Relaxed structures from a DFT study of an adlayer of CO on Co(0001)

They can include metastable forms and reference structures, such as a clean host or a free molecule. Learned potentials proposed many of the starting structures, and made any amorphous part.

A slab (C14Co64O14, net moment 85.2 μB), relaxed in rev-vdW-DF2 with the first 32 atoms held:
92
Lattice="9.913 0 0 -4.9565 8.5849 0 0 0 22.5" pbc="T T F"
Co 0 1.431 6
Co 2.478 1.431 6
Co 4.957 1.431 6
Co 7.435 1.431 6
Co -1.239 3.577 6
Co 1.239 3.577 6
Co 3.717 3.577 6
Co 6.196 3.577 6
Co -2.478 5.723 6
Co 0 5.723 6
Co 2.478 5.723 6
Co 4.957 5.723 6
Co -3.717 7.87 6
Co -1.239 7.87 6
Co 1.239 7.87 6
Co 3.717 7.87 6
Co 1.239 0.715 8.001
Co 3.717 0.715 8.001
Co 6.196 0.715 8.001
Co 8.674 0.715 8.001
Co 0 2.862 8.001
Co 2.478 2.862 8.001
Co 4.957 2.862 8.001
Co 7.435 2.862 8.001
Co -1.239 5.008 8.001
Co 1.239 5.008 8.001
Co 3.717 5.008 8.001
Co 6.196 5.008 8.001
Co -2.478 7.154 8.001
Co 0 7.154 8.001
Co 2.478 7.154 8.001
Co 4.957 7.154 8.001
Co 0.014 1.427 9.959
Co 2.491 1.43 9.992
Co 4.957 1.451 10.022
Co 7.44 1.455 9.966
Co -1.25 3.603 10.028
Co 1.248 3.574 10.001
Co 3.756 3.566 10.025
Co 6.187 3.559 10.028
Co -2.453 5.699 10.024
Co -0.024 5.691 10.037
Co 2.476 5.714 10.025
Co 4.978 5.709 9.975
Co -3.707 7.876 9.988
Co -1.243 7.878 10.008
Co 1.235 7.86 9.988
Co 3.72 7.858 9.985
Co 6.245 0.71 11.939
Co 8.654 0.733 11.925
Co -0.022 2.842 11.95
Co 2.512 2.886 11.986
Co 7.431 2.875 12.007
Co 3.715 5.028 11.995
Co 6.203 4.996 11.979
Co -0.014 7.118 11.991
Co 4.962 7.123 11.978
Co -2.497 7.151 11.992
Co 1.233 0.74 12.052
Co 3.743 0.716 12.085
Co 1.224 4.984 12.091
Co 2.469 7.169 12.066
Co 4.99 2.85 12.292
Co -1.241 4.976 12.434
C -0.161 1.426 13.329
C -1.269 7.747 13.342
C 7.521 0.147 13.351
C 5.184 1.088 13.42
C 2.502 1.613 13.394
C 2.601 4.27 13.367
C 1.069 6.524 13.419
C 3.811 6.559 13.383
C -3.854 7.877 13.355
C 0.171 3.897 13.464
C 6.109 5.29 13.695
C 7.447 2.875 13.758
C 4.82 3.238 14.009
C -1.413 5.324 14.178
O 7.545 0.152 14.521
O -0.19 1.396 14.5
O 2.601 4.344 14.537
O -1.335 7.776 14.515
O -3.826 7.885 14.527
O 5.242 0.928 14.584
O 2.487 1.632 14.567
O 0.333 3.748 14.62
O 1.087 6.54 14.591
O 3.793 6.538 14.553
O 6.025 5.438 14.83
O 7.466 2.83 14.905
O 4.735 3.323 15.144
O -1.415 5.425 15.314
